Relaxed point defects in Ag2HgSnTe2S2 (C2)

Each is one defect in a periodic cell, named by the atoms that it adds and removes. Nearby atoms may have rearranged, and its site needn't be the most stable one. Unless it was free, the lattice is the bulk crystal's, which may come from another functional.

One S vacancy (Ag12Hg6S11Sn6Te12, charge +2), relaxed in r2SCAN+rVV10:
47
Lattice="4.2471 -9.038 5.4972 4.2471 9.038 5.4972 -5.2005 0 10.8962" pbc="T T T"
Ag 1.731 -3.153 3.761
Ag 2.167 3.432 4.447
Te -0.305 -1.393 4.584
Hg 4.214 0.258 5.557
Hg 4.198 6.227 5.713
Te 1.766 -4.392 6.262
Te 1.896 1.572 6.339
Ag -0.163 -0.309 7.1
S 4.842 -1.527 7.426
S -1.976 1.451 7.431
S 4.919 4.455 7.488
Sn 2.924 -8.666 8.101
Sn 2.901 -2.732 8.225
Sn 2.967 3.25 8.294
Ag -0.797 3.049 8.935
S 0.989 -1.46 8.999
S 1.09 4.632 9.023
Ag -0.969 -3.03 9.254
Ag 5.875 -0.321 9.338
Te 3.803 -4.666 10.033
Te -3.019 -1.375 10.27
Te 3.967 1.566 10.254
Hg 1.477 -5.993 10.971
Hg 1.668 0.178 10.971
Hg 1.739 6.292 11.123
Te -0.561 1.782 11.533
Te -0.687 -4.421 11.659
Te 6.084 -1.538 11.791
Ag 4.176 -3.515 12.514
Ag -1.928 -0.308 12.519
S 2.375 -1.643 12.828
Ag 4.166 2.736 12.757
S 2.379 4.533 12.943
Sn 0.408 -2.81 13.636
Sn 0.307 -8.776 13.725
Sn 0.39 3.324 13.654
S -1.393 4.838 14.293
S -1.503 -1.581 14.534
S 5.118 1.344 14.543
Ag 3.189 -0.23 14.667
Te 1.288 -4.533 15.614
Te 1.289 1.604 15.634
Hg -1.261 -5.532 15.942
Te 3.631 -1.376 17.152
Ag 1.535 -3.125 17.951
Ag 1.651 2.807 18.141
S 2.546 1.403 19.999

One S vacancy (Ag12Hg6S11Sn6Te12, charge -2), loosely relaxed in r2SCAN+rVV10:
47
Lattice="4.2471 -9.038 5.4972 4.2471 9.038 5.4972 -5.2005 0 10.8962" pbc="T T T"
Ag 1.972 2.777 3.714
Ag 1.736 -3.221 3.938
Te -0.318 -1.348 4.538
Hg 4.205 0.085 5.466
Hg 4.234 6.356 5.628
Te 2.367 -4.724 6.164
Te 1.917 1.564 6.205
Hg 5.028 -6.426 6.724
Ag -0.169 -0.271 7.085
S -2.005 1.484 7.39
S 4.823 -1.541 7.484
S 4.926 4.545 7.47
Sn 2.96 -8.461 7.971
Sn 2.901 -2.902 8.148
Sn 2.963 3.284 8.151
S 1.011 -1.552 8.913
S 1.042 4.547 8.935
Ag -1.022 3.077 9.089
Ag -1.112 -2.948 9.329
Ag 6.002 -0.208 9.278
Te 3.888 -4.644 10.103
Te 3.984 1.646 10.151
Te -2.978 -1.117 10.368
Hg 1.504 -6.015 10.774
Hg 1.709 0.181 10.821
Hg 1.72 6.297 10.877
Te -0.645 -4.426 11.63
Te -0.514 1.726 11.572
Te 6.089 -1.479 11.742
Ag 4.068 -3.346 12.54
Ag 4.297 3.014 12.62
S 2.25 -1.55 12.786
Ag -2.693 0.435 12.81
S 2.359 4.627 12.943
Sn 0.303 -2.744 13.635
Sn 0.25 -8.744 13.665
Sn 0.43 3.334 13.654
S -1.684 -1.426 14.275
S 4.994 1.389 14.424
S -1.456 4.633 14.46
Ag 3.184 -0.34 14.749
Te 1.118 -4.441 15.614
Te 1.278 1.584 15.671
Te 3.608 -1.515 17.223
Ag 1.512 -3.24 18.1
Ag 1.627 2.848 18.182
S 2.64 1.527 20.022

One S vacancy (Ag12Hg6S11Sn6Te12, charge +1, atomic moments summing to 0.7 μB), loosely relaxed in r2SCAN+rVV10:
47
Lattice="4.2471 -9.038 5.4972 4.2471 9.038 5.4972 -5.2005 0 10.8962" pbc="T T T"
Ag 1.664 -3.148 3.793
Ag 2.152 3.418 4.458
Te -0.313 -1.309 4.565
Hg 4.201 0.227 5.548
Hg 4.162 6.297 5.719
Te 1.8 -4.449 6.264
Te 1.893 1.536 6.35
Ag -0.19 -0.316 7.121
S 4.834 -1.538 7.448
S -1.989 1.462 7.417
S 4.919 4.472 7.475
Sn 3.074 -8.461 8.021
Sn 2.904 -2.783 8.209
Sn 2.972 3.259 8.285
Ag -0.796 3.03 8.924
S 1.008 -1.479 8.991
S 1.096 4.63 9.012
Ag -0.95 -3.042 9.259
Ag 5.876 -0.344 9.37
Te 3.797 -4.646 10.076
Te 3.985 1.574 10.245
Te -2.999 -1.368 10.263
Hg 1.445 -6.037 10.875
Hg 1.661 0.19 10.96
Hg 1.771 6.327 11.07
Te -0.573 1.814 11.553
Te -0.688 -4.438 11.668
Te 6.097 -1.439 11.859
Ag 4.154 -3.449 12.538
Ag -1.887 -0.313 12.51
S 2.335 -1.627 12.821
Ag 4.128 2.73 12.769
S 2.368 4.546 12.947
Sn 0.392 -2.817 13.644
Sn 0.307 -8.779 13.709
Sn 0.409 3.321 13.693
S -1.394 4.813 14.341
S -1.536 -1.601 14.52
S 5.142 1.32 14.502
Ag 3.244 -0.306 14.682
Te 1.285 -4.551 15.628
Te 1.301 1.538 15.633
Hg -1.254 -5.555 15.93
Te 3.627 -1.421 17.192
Ag 1.515 -3.148 17.988
Ag 1.614 2.796 18.118
S 2.538 1.393 19.967

One S vacancy (Ag12Hg6S11Sn6Te12, charge -1, atomic moments summing to 0.7 μB), loosely relaxed in r2SCAN+rVV10:
47
Lattice="4.2471 -9.038 5.4972 4.2471 9.038 5.4972 -5.2005 0 10.8962" pbc="T T T"
Ag 1.838 2.759 3.568
Ag 1.788 -3.183 3.831
Te -0.315 -1.435 4.603
Hg 4.227 6.204 5.548
Te 2.285 -4.631 6.144
Te 1.932 1.599 6.132
Hg 4.744 -6.362 6.598
Ag -0.111 -0.2 7.078
S -1.979 1.49 7.442
S 4.837 -1.472 7.483
S 4.898 4.495 7.484
Sn 3.099 -8.634 8.023
Sn 2.923 -2.834 8.146
Sn 2.927 3.244 8.17
S 1.002 -1.536 8.908
S 1.002 4.52 8.955
Ag -1.005 3.014 9.204
Ag -1.064 -2.978 9.319
Ag 5.996 -0.119 9.299
Te 3.944 -4.564 10.092
Te 3.903 1.607 10.199
Te -2.999 -1.193 10.376
Hg 1.608 -5.973 10.859
Hg 1.661 0.086 10.922
Hg 1.679 6.231 10.936
Te -0.614 -4.455 11.635
Te -0.589 1.644 11.646
Te 6.155 -1.468 11.731
Ag 4.135 -3.31 12.561
Ag 4.31 2.987 12.642
Ag -2.956 0.49 12.714
S 2.272 -1.604 12.887
S 2.346 4.586 12.953
Sn 0.274 -8.744 13.704
Sn 0.27 -2.786 13.679
Sn 0.406 3.297 13.656
S -1.68 -1.387 14.211
S 5.221 1.426 14.405
S -1.52 4.587 14.382
Ag 3.296 -0.166 14.646
Te 1.126 -4.484 15.695
Te 1.296 1.59 15.677
Hg -0.994 0.08 16.321
Te 3.635 -1.392 17.168
Ag 1.578 -3.093 18.048
Ag 1.638 2.84 18.195
S 2.676 1.558 20.054

One Te vacancy (Ag12Hg6S12Sn6Te11, charge +2), relaxed in r2SCAN+rVV10:
47
Lattice="4.2471 -9.038 5.4972 4.2471 9.038 5.4972 -5.2005 0 10.8962" pbc="T T T"
S 0.528 1.592 1.999
Ag 1.801 -3.095 3.626
Ag 1.92 2.743 3.629
Te -0.327 -1.489 4.655
Hg 4.107 -5.745 5.468
Hg 4.264 6.139 5.633
Hg 4.233 0.088 5.673
Te 1.934 1.634 6.149
Te 1.988 -4.205 6.228
Ag 0.013 -0.21 7.084
S 4.864 -1.608 7.488
S -1.951 1.38 7.493
S 4.939 4.425 7.48
Sn 2.908 -8.824 8.214
Sn 2.962 3.22 8.215
Sn 3.164 -3.062 8.696
S 1.161 -1.454 8.86
Ag -0.786 -2.928 9.017
S 1.04 4.472 9.016
Ag 5.905 -0.054 9.082
Ag -0.891 2.897 9.192
Te -2.931 -1.439 10.246
Te 3.914 1.588 10.248
Hg 1.558 0.174 10.834
Hg 1.649 6.18 11.045
Hg 1.091 -6.358 11.214
Te -0.659 -4.293 11.522
Te 6.228 -1.373 11.598
Te -0.658 1.623 11.67
Ag 4.312 3.046 12.573
Ag -2.725 -0.021 12.683
S 2.283 -1.585 12.795
S 2.284 4.525 12.978
Ag 4.387 -2.791 13.113
Sn 0.357 -2.796 13.669
Sn 0.332 3.262 13.708
Sn 0.29 -8.882 13.751
S -1.548 -1.457 14.384
S 5.22 1.567 14.385
S -1.625 4.547 14.43
Ag 3.35 -0.145 14.543
Te 1.288 1.507 15.628
Te 1.311 -4.473 15.673
Te 3.618 -1.363 17.091
Ag 1.727 2.843 18.015
Ag 1.659 -3.107 18.099
S 2.656 1.533 19.924

One Te vacancy (Ag12Hg6S12Sn6Te11, charge -2), loosely relaxed in r2SCAN+rVV10:
47
Lattice="4.2471 -9.038 5.4972 4.2471 9.038 5.4972 -5.2005 0 10.8962" pbc="T T T"
S 0.468 1.597 2.013
Ag 1.708 -3.213 3.694
Ag 1.63 2.783 3.85
Te -0.326 -1.432 4.649
Hg 4.094 -5.772 5.396
Hg 4.197 0.028 5.543
Hg 4.205 6.173 5.523
Te 1.897 -4.329 6.238
Te 1.909 1.512 6.253
Ag -0.296 -0.177 7.169
S -2.061 1.553 7.346
S 4.913 4.431 7.396
S 4.795 -1.559 7.477
Sn 2.949 3.226 8.185
Sn 2.794 -8.775 8.262
Sn 3.026 -3.018 8.583
S 0.927 -1.571 8.82
Ag -0.983 2.91 9.139
S 1.05 4.484 9.052
Ag 5.867 -0.096 9.163
Ag -0.928 -3.246 9.398
Te -2.966 -1.435 10.197
Te 3.839 1.589 10.245
Hg 1.487 0.082 10.677
Hg 3.589 -5.028 11.076
Hg 1.696 6.182 11.073
Te -0.162 -4.687 11.584
Te -0.696 1.611 11.637
Te 6.161 -1.405 11.655
Ag -2.806 -0.022 12.636
Ag 4.252 2.865 12.719
S 2.212 -1.499 12.83
Ag 4.208 -2.98 12.957
S 2.239 4.471 13.006
Sn 0.279 -2.842 13.53
Sn 0.356 -8.78 13.651
Sn 0.272 3.211 13.694
S -1.624 -1.523 14.316
S -1.708 4.473 14.436
Ag 3.353 -0.156 14.611
S 5.214 1.546 14.595
Te 1.246 1.513 15.643
Te 1.262 -4.385 15.654
Te 3.614 -1.435 17.155
Ag 1.826 2.981 17.96
Ag 1.537 -3.119 18.148
S 2.626 1.495 19.883

One Te vacancy (Ag12Hg6S12Sn6Te11, charge -1, atomic moments summing to 0.7 μB), loosely relaxed in r2SCAN+rVV10:
47
Lattice="4.2471 -9.038 5.4972 4.2471 9.038 5.4972 -5.2005 0 10.8962" pbc="T T T"
S 0.461 1.568 2.033
Ag 1.658 -3.126 3.644
Ag 1.585 2.821 3.847
Te -0.366 -1.431 4.686
Hg 4.129 -5.807 5.425
Hg 4.228 6.149 5.529
Hg 4.177 0.041 5.559
Te 1.923 -4.327 6.208
Te 1.884 1.544 6.247
Ag -0.235 -0.157 7.2
S -2.049 1.537 7.318
S 4.93 4.406 7.408
S 4.816 -1.59 7.507
Sn 2.962 3.209 8.197
Sn 2.769 -8.797 8.255
Sn 2.985 -2.989 8.468
S 0.977 -1.554 8.869
S 1.041 4.467 9.017
Ag -0.973 2.897 9.093
Ag 5.888 -0.114 9.186
Ag -0.906 -3.217 9.385
Te -2.958 -1.436 10.196
Te 3.86 1.58 10.252
Hg 1.511 0.114 10.766
Hg 3.416 -4.917 10.909
Hg 1.656 6.149 11.083
Te -0.149 -4.687 11.572
Te -0.706 1.614 11.627
Te 6.169 -1.446 11.653
Ag -2.798 -0.03 12.637
Ag 4.276 2.898 12.711
S 2.212 -1.516 12.848
Ag 4.188 -3.003 12.952
S 2.239 4.463 13.015
Sn 0.271 -2.849 13.559
Sn 0.364 -8.784 13.659
Sn 0.268 3.196 13.694
S -1.622 -1.513 14.344
S -1.711 4.456 14.45
Ag 3.353 -0.137 14.609
S 5.213 1.556 14.582
Te 1.274 -4.411 15.661
Te 1.247 1.502 15.678
Te 3.604 -1.415 17.154
Ag 1.86 2.964 17.982
Ag 1.591 -3.132 18.14
S 2.63 1.483 19.898

One Ag vacancy (Ag11Hg6S12Sn6Te12, charge -1), loosely relaxed in r2SCAN+rVV10:
47
Lattice="4.2471 -9.038 5.4972 4.2471 9.038 5.4972 -5.2005 0 10.8962" pbc="T T T"
S 0.715 1.421 1.909
Ag 1.796 -3.095 3.729
Ag 1.709 2.852 3.688
Te -0.323 -1.409 4.677
Hg 4.256 -5.899 5.586
Te 1.966 -4.399 6.196
Te 2.003 1.585 6.181
Ag -0.044 -0.148 7.16
S 4.863 -1.486 7.448
S -1.935 1.526 7.435
S 4.88 4.545 7.479
Sn 2.984 -8.755 8.176
Sn 2.932 -2.752 8.212
Sn 2.956 3.25 8.189
S 0.973 -1.537 8.98
S 0.986 4.444 8.986
Ag -1.122 -3.032 9.272
Ag 5.967 -0.148 9.28
Ag -0.826 2.704 9.401
Te 3.961 -4.422 10.181
Te 3.867 1.559 10.211
Te -2.869 -1.158 10.354
Hg 1.679 -5.857 10.933
Hg 1.516 0.226 10.933
Hg 1.658 6.186 10.92
Te -0.599 -4.438 11.655
Te 6.244 -1.446 11.73
Te -0.806 1.423 11.844
Ag 4.202 -3.186 12.682
Ag 4.186 2.874 12.654
S 2.303 -1.527 12.895
S 2.269 4.523 12.93
Sn 0.315 3.233 13.616
Sn 0.381 -8.792 13.676
Sn 0.372 -2.782 13.688
S -1.569 -1.459 14.208
S 5.269 1.5 14.458
S -1.558 4.547 14.454
Ag 3.335 -0.142 14.712
Te 1.349 -4.482 15.667
Te 1.322 1.618 15.663
Hg -0.971 0.076 16.212
Hg -0.837 6.279 16.355
Te 3.625 -1.429 17.189
Ag 1.551 -3.175 18.131
Ag 1.585 2.898 18.127
S 2.67 1.507 19.902

One Hg vacancy (Ag12Hg5S12Sn6Te12, charge -2), relaxed in r2SCAN+rVV10:
47
Lattice="4.2471 -9.038 5.4972 4.2471 9.038 5.4972 -5.2005 0 10.8962" pbc="T T T"
S 0.594 1.573 1.88
Ag 1.667 2.84 3.719
Ag 1.783 -3.256 3.881
Te -0.286 -1.477 4.708
Te 2.316 -4.596 6.204
Te 1.982 1.609 6.223
Ag -0.079 -0.15 7.148
S -1.978 1.495 7.428
S 4.875 -1.485 7.523
S 4.904 4.525 7.482
Sn 2.898 -2.798 8.139
Sn 3.032 -8.761 8.226
Sn 2.968 3.26 8.235
S 1.011 -1.49 8.976
S 1.002 4.486 8.986
Ag -0.904 -3.155 9.207
Ag -1.085 3.048 9.244
Ag 6.045 -0.1 9.255
Te -2.925 -1.383 10.141
Te 3.919 -4.385 10.211
Te 3.951 1.612 10.24
Hg 1.651 -5.866 10.935
Hg 1.646 0.204 10.935
Hg 1.651 6.192 10.935
Te -0.654 1.608 11.646
Te -0.617 -4.396 11.678
Te 6.225 -1.4 11.753
Ag 4.181 -3.155 12.695
Ag -2.756 -0.092 12.657
Ag 4.376 3.041 12.651
S 2.281 -1.479 12.915
S 2.297 4.492 12.902
Sn 0.333 3.262 13.642
Sn 0.264 -8.755 13.653
Sn 0.397 -2.798 13.739
S -1.582 -1.493 14.37
S -1.605 4.522 14.406
S 5.278 1.488 14.462
Ag 3.371 -0.152 14.754
Te 0.979 -4.592 15.689
Te 1.319 1.621 15.666
Hg -0.949 0.106 16.384
Hg -0.95 6.212 16.384
Te 3.592 -1.486 17.182
Ag 1.502 -3.249 18.019
Ag 1.628 2.839 18.182
S 2.697 1.566 20.016

One Hg vacancy (Ag12Hg5S12Sn6Te12, charge -1, atomic moments summing to 0.7 μB), loosely relaxed in r2SCAN+rVV10:
47
Lattice="4.2471 -9.038 5.4972 4.2471 9.038 5.4972 -5.2005 0 10.8962" pbc="T T T"
S 0.639 1.571 1.893
Ag 1.705 2.897 3.702
Ag 1.7 -3.219 3.966
Te -0.31 -1.418 4.763
Te 2.456 -4.692 6.141
Te 1.982 1.635 6.203
Ag -0.087 -0.05 7.194
S -2.028 1.523 7.443
S 4.917 -1.511 7.486
S 4.854 4.547 7.539
Sn 2.948 -2.822 8.121
Sn 3.063 -8.766 8.196
Sn 2.915 3.263 8.259
S 1.037 -1.516 8.911
S 0.933 4.482 9.015
Ag -0.896 -3.134 9.199
Ag 6.019 -0.128 9.255
Ag -1.134 2.993 9.287
Te -2.932 -1.394 10.137
Te 3.939 -4.38 10.22
Te 3.928 1.58 10.228
Hg 1.65 -5.829 10.934
Hg 1.65 0.122 10.936
Hg 1.651 6.182 10.941
Te -0.64 -4.397 11.668
Te -0.63 1.574 11.652
Te 6.227 -1.417 11.756
Ag -2.727 -0.114 12.646
Ag 4.42 2.985 12.608
Ag 4.176 -3.141 12.707
S 2.367 4.487 12.88
S 2.257 -1.508 12.98
Sn 0.386 3.261 13.622
Sn 0.234 -8.757 13.691
Sn 0.35 -2.822 13.76
S -1.555 4.542 14.35
S -1.619 -1.513 14.4
S 5.327 1.516 14.448
Ag 3.378 -0.049 14.705
Te 1.317 1.645 15.685
Te 0.834 -4.689 15.751
Hg -0.951 0.115 16.384
Hg -0.95 6.18 16.385
Te 3.616 -1.419 17.128
Ag 1.596 -3.217 17.93
Ag 1.585 2.891 18.196
S 2.649 1.564 20.004

One Sn vacancy (Ag12Hg6S12Sn5Te12, charge -4), loosely relaxed in r2SCAN+rVV10:
47
Lattice="4.2471 -9.038 5.4972 4.2471 9.038 5.4972 -5.2005 0 10.8962" pbc="T T T"
S 0.599 1.367 2.199
Ag 1.762 2.891 3.705
Ag 1.391 -2.967 3.889
Te -0.471 -1.027 4.388
Hg 4.166 0.158 5.494
Hg 4.016 6.37 5.536
Hg 4.333 -6.141 5.872
Te 2.033 -4.454 6.168
Te 1.899 1.592 6.247
Ag -0.133 -0.323 6.998
S -1.968 1.49 7.39
S 4.868 -1.497 7.522
S 4.907 4.548 7.471
Sn 2.947 -2.827 8.214
Sn 2.951 3.288 8.211
S 1.028 -1.5 8.921
S 0.998 4.538 8.978
Ag -0.889 -3.161 9.23
Ag -0.916 2.877 9.203
Ag 6.022 -0.338 9.46
Te -2.928 -1.424 10.156
Te 4.007 1.601 10.185
Te 3.863 -4.455 10.261
Hg 1.557 -6.132 10.544
Hg 1.738 0.159 10.933
Hg 1.893 6.357 10.894
Te -0.559 -4.465 11.67
Te -0.588 1.542 11.661
Te 6.366 -1.046 12.061
Ag 4.495 -2.991 12.556
Ag -2.714 -0.131 12.66
Ag 4.146 2.89 12.732
S 2.319 -1.555 12.906
S 2.248 4.551 12.885
Sn 0.348 -8.794 13.66
Sn 0.349 -2.773 13.665
Sn 0.35 3.254 13.664
S 5.291 1.354 14.237
S -1.619 -1.552 14.427
S -1.542 4.552 14.457
Ag 3.398 -0.138 14.683
Te 1.257 -4.459 15.669
Te 1.291 1.554 15.677
Te 3.635 -1.439 17.177
Ag 1.58 -3.162 18.118
Ag 1.608 2.874 18.148
S 2.66 1.477 19.95

One Sn vacancy (Ag12Hg6S12Sn5Te12, charge -3, atomic moments summing to 0.7 μB), relaxed in r2SCAN+rVV10:
47
Lattice="4.2471 -9.038 5.4972 4.2471 9.038 5.4972 -5.2005 0 10.8962" pbc="T T T"
S 0.582 1.385 2.216
Ag 1.777 2.921 3.671
Ag 1.369 -2.983 3.877
Te -0.527 -1.049 4.292
Hg 4.199 0.123 5.471
Hg 4.034 6.353 5.533
Hg 4.313 -6.13 5.869
Te 2.014 -4.438 6.173
Te 1.924 1.595 6.187
Ag -0.115 -0.301 6.952
S -1.966 1.465 7.371
S 4.89 4.512 7.482
S 4.885 -1.492 7.55
Sn 2.948 -2.819 8.216
Sn 2.951 3.222 8.214
S 1.013 -1.493 8.893
S 1.015 4.509 8.957
Ag -0.92 2.885 9.158
Ag -0.889 -3.161 9.257
Ag 6.002 -0.317 9.508
Te -2.929 -1.421 10.183
Te 3.983 1.601 10.248
Te 3.881 -4.443 10.259
Hg 1.575 -6.121 10.555
Hg 1.866 6.339 10.899
Hg 1.707 0.123 10.96
Te -0.593 1.571 11.649
Te -0.556 -4.492 11.673
Te 6.431 -1.053 12.16
Ag 4.524 -2.993 12.557
Ag -2.705 -0.077 12.669
Ag 4.128 2.923 12.764
S 2.325 -1.568 12.924
S 2.245 4.578 12.899
Sn 0.348 -8.813 13.663
Sn 0.347 -2.794 13.665
Sn 0.349 3.263 13.664
S 5.308 1.378 14.223
S -1.627 -1.563 14.41
S -1.541 4.579 14.442
Ag 3.396 -0.088 14.67
Te 1.249 -4.489 15.664
Te 1.296 1.578 15.683
Te 3.632 -1.433 17.153
Ag 1.58 -3.166 18.087
Ag 1.614 2.878 18.188
S 2.655 1.449 19.969

One interstitial S atom (Ag12Hg6S13Sn6Te12, charge -2), relaxed in r2SCAN+rVV10:
49
Lattice="4.2471 -9.038 5.4972 4.2471 9.038 5.4972 -5.2005 0 10.8962" pbc="T T T"
S 1.05 1.336 1.797
Ag 1.917 2.669 3.683
Ag 1.532 -3.218 3.835
Te -0.339 -1.237 4.569
Hg 3.947 0.378 5.35
Hg 4.163 6.424 5.537
Te 2.11 -4.467 6.242
Te 1.726 1.689 6.315
S 4.859 -1.376 7.213
Ag -0.142 -0.346 7.196
S -1.977 1.474 7.385
S 4.868 4.536 7.383
Sn 2.926 3.332 8.189
Sn 2.832 -8.243 8.25
Sn 3.163 -2.78 8.256
S 1.097 -1.632 8.951
Ag 6.038 -0.163 9.039
Ag -0.918 2.931 9.111
S 1.056 4.569 9.122
Ag -0.718 -3.391 9.162
S 3.317 -6.065 9.424
Te -2.877 -1.61 9.952
Te 4.032 1.63 10.09
Te 4.67 -3.667 10.404
Hg 1.272 -5.939 10.748
Hg 1.689 0.272 10.708
Hg 1.747 6.428 11.024
Te -0.563 1.605 11.586
Te -0.82 -4.508 11.724
Te 6.134 -1.2 11.71
Ag -2.404 -0.428 12.341
Ag 4.312 2.833 12.612
S 2.056 -1.595 12.71
S 2.357 4.481 12.79
Ag 4.125 -2.933 13.121
Sn 0.416 3.271 13.611
Sn 0.347 -8.76 13.674
Sn 0.218 -2.824 13.676
S -1.706 -1.561 14.419
S 4.631 1.283 14.493
S -1.509 4.477 14.454
Ag 3.055 -0.598 14.721
Te 1.192 1.471 15.595
Te 1.391 -4.338 15.662
Hg -0.739 -5.906 16.632
Te 3.563 -1.491 17.272
Ag 1.428 2.652 18.102
Ag 1.49 -3.172 18.276
S 2.71 1.549 19.979

One interstitial S atom (Ag12Hg6S13Sn6Te12, charge -1, atomic moments summing to 0.7 μB), loosely relaxed in r2SCAN+rVV10:
49
Lattice="4.2471 -9.038 5.4972 4.2471 9.038 5.4972 -5.2005 0 10.8962" pbc="T T T"
S 0.945 1.398 1.792
Ag 1.916 2.872 3.493
Ag 1.632 -3.223 3.897
Te -0.317 -1.305 4.609
Hg 4.083 0.382 5.36
Hg 4.216 6.297 5.584
Te 1.836 1.754 6.157
Te 2.036 -4.49 6.316
Ag -0.067 -0.154 7.116
S 4.892 -1.364 7.235
S -2.025 1.463 7.41
S 4.877 4.518 7.481
Sn 3.088 -2.682 8.167
Sn 2.917 3.29 8.203
Sn 2.937 -8.319 8.34
S 1.069 -1.525 8.906
Ag -0.723 -3.281 9.133
Ag 5.99 -0.204 9.143
S 1.005 4.516 9.06
Ag -0.924 2.849 9.16
S 3.201 -6.004 9.609
Te -2.869 -1.569 10.027
Te 3.983 1.595 10.121
Te 4.504 -3.884 10.255
Hg 1.65 0.256 10.811
Hg 1.102 -6.067 10.931
Hg 1.7 6.353 10.946
Te -0.612 1.594 11.65
Te -0.902 -4.407 11.711
Te 6.264 -1.208 11.748
Ag -2.496 -0.385 12.457
S 2.129 -1.667 12.667
Ag 4.213 2.751 12.653
S 2.375 4.508 12.791
Ag 4.331 -2.862 12.977
Sn 0.456 3.279 13.606
Sn 0.322 -8.828 13.698
Sn 0.25 -2.812 13.664
S -1.422 4.556 14.423
S -1.659 -1.55 14.46
S 4.748 1.226 14.493
Ag 3.082 -0.6 14.646
Te 1.362 -4.382 15.636
Te 1.31 1.507 15.58
Hg -0.851 -5.882 16.485
Te 3.569 -1.48 17.226
Ag 1.422 2.684 18.115
Ag 1.504 -3.182 18.192
S 2.673 1.512 19.948

One interstitial Te atom (Ag12Hg6S12Sn6Te13, charge -2), relaxed in r2SCAN+rVV10:
49
Lattice="4.2471 -9.038 5.4972 4.2471 9.038 5.4972 -5.2005 0 10.8962" pbc="T T T"
S 0.566 1.283 1.91
Ag 1.677 -2.941 3.716
Ag 1.415 2.476 3.925
S 2.892 4.589 3.959
Te -0.266 -1.249 4.814
Hg 4.003 6.264 5.564
Te 2.1 -4.462 6.052
Te 1.842 1.54 6.453
S -2.12 1.532 7.198
S 4.773 -1.423 7.276
Ag -0.217 -0.174 7.506
S 4.887 4.566 7.496
Sn 2.982 -2.816 8.092
Sn 2.819 -8.825 8.267
Sn 2.964 3.32 8.291
Ag -0.968 3.232 8.684
S 1.13 -1.615 9.036
Ag 6.121 -0.437 9.15
S 1.117 4.649 9.096
Ag -0.79 -3.214 9.161
Te 4.167 1.491 10.04
Te 3.757 -4.561 10.137
Te -3.073 -1.542 10.131
Te -0.372 1.124 10.591
Hg 1.297 -5.621 10.755
Hg 2.072 0.113 11.241
Hg 1.901 6.175 11.256
Te -0.869 -4.311 11.813
Te 5.953 -1.377 11.799
Ag -2.41 -0.176 12.418
Ag 4.508 2.676 12.478
Ag 4.142 -3.438 12.63
Te -1.342 2.689 12.689
S 2.68 4.362 12.798
S 2.365 -1.639 13.029
Sn 0.335 -8.794 13.66
Sn 0.363 -2.83 13.864
Sn 0.532 4.237 14.287
S -1.536 -1.368 14.407
S 5.123 1.456 14.523
Ag 3.191 -0.172 14.877
Te 1.326 1.726 15.625
Te 1.479 -4.429 15.921
Hg -1.043 0.503 16.227
Hg -0.803 -5.937 16.458
Te 3.699 -1.557 17.232
Ag 1.52 2.742 18.169
Ag 1.569 -2.908 18.493
S 2.653 1.438 19.984

One interstitial Te atom (Ag12Hg6S12Sn6Te13, charge -1, atomic moments summing to 0.7 μB), loosely relaxed in r2SCAN+rVV10:
49
Lattice="4.2471 -9.038 5.4972 4.2471 9.038 5.4972 -5.2005 0 10.8962" pbc="T T T"
S 0.622 1.325 1.94
Ag 1.757 -2.94 3.737
Ag 1.366 2.614 3.948
Te -0.282 -1.32 4.781
Hg 4.013 6.224 5.814
Te 2.113 -4.46 6.068
Te 1.86 1.539 6.423
S 4.815 -1.414 7.243
S -2.123 1.485 7.206
Ag -0.216 -0.201 7.413
S 4.912 4.505 7.591
Sn 3.012 -2.785 8.07
Sn 2.872 -8.807 8.268
Sn 2.937 3.28 8.32
Ag -1.039 3.253 8.664
S 1.124 -1.607 8.978
Ag 6.045 -0.344 9.133
S 1.076 4.585 9.125
Ag -0.655 -3.325 9.205
Te -3.106 -1.771 10.008
Te 4.085 1.498 10.122
Te 3.798 -4.435 10.184
Te -0.495 1.066 10.549
Hg 1.39 -5.66 10.799
Hg 1.956 0.055 11.17
Hg 1.813 6.208 11.215
Te -0.812 -4.358 11.822
Te 5.989 -1.336 11.788
Ag -2.541 -0.242 12.259
Ag 4.484 2.755 12.521
Te -1.329 2.684 12.612
Ag 4.171 -3.337 12.721
S 2.601 4.409 12.829
S 2.35 -1.578 13.041
Sn 0.326 -8.855 13.658
Sn 0.347 -2.776 13.831
Sn 0.495 4.136 14.249
S -1.554 -1.303 14.306
S 5.184 1.494 14.519
Ag 3.268 -0.139 14.866
S -2.099 4.58 14.905
Te 1.359 1.762 15.651
Te 1.442 -4.351 15.881
Hg -1.044 0.525 16.157
Hg -0.78 -5.924 16.437
Te 3.614 -1.55 17.202
Ag 1.555 2.714 18.216
Ag 1.548 -2.925 18.607
S 2.684 1.411 20.024

One interstitial Ag atom (Ag13Hg6S12Sn6Te12, charge +1), loosely relaxed in r2SCAN+rVV10:
49
Lattice="4.2471 -9.038 5.4972 4.2471 9.038 5.4972 -5.2005 0 10.8962" pbc="T T T"
S 0.663 1.496 2.039
Ag 1.754 2.914 3.788
Ag 1.827 -3.213 3.909
Te -0.279 -1.438 4.715
Ag 4.255 -3.175 5.538
Hg 4.24 0.402 5.502
Hg 4.246 6.22 5.507
Te 1.912 1.65 6.264
Te 1.881 -4.568 6.384
Ag -0.099 -0.152 7.162
S -1.975 1.512 7.408
S 4.765 -1.462 7.511
S 4.881 4.594 7.527
Sn 2.951 -8.805 8.246
Sn 2.954 3.309 8.25
Sn 2.842 -2.768 8.357
S 0.922 -1.469 9.024
S 0.991 4.492 9.049
Ag -0.913 -3.202 9.205
Ag -0.696 2.629 9.228
Ag 6.05 -0.21 9.294
Te -2.91 -1.429 10.151
Te 3.969 1.557 10.157
Te 3.954 -4.419 10.263
Hg 1.643 0.245 10.931
Hg 1.652 -5.82 10.953
Hg 1.652 6.247 10.958
Te -0.649 -4.437 11.668
Te 6.202 -1.433 11.764
Te -0.667 1.544 11.76
Ag -2.736 -0.23 12.632
Ag 4.196 -3.186 12.742
Ag 3.97 2.612 12.707
S 2.361 -1.453 12.883
S 2.302 4.491 12.878
Sn 0.454 -2.763 13.558
Sn 0.356 -8.801 13.66
Sn 0.334 3.305 13.658
S -1.478 -1.484 14.424
S -1.592 4.582 14.399
S 5.286 1.509 14.514
Ag 3.385 -0.132 14.736
Te 1.428 -4.527 15.544
Te 1.375 1.657 15.653
Hg -0.934 -6.045 16.401
Te 3.585 -1.43 17.184
Ag 1.483 -3.172 18.044
Ag 1.52 2.92 18.132
S 2.65 1.507 19.874
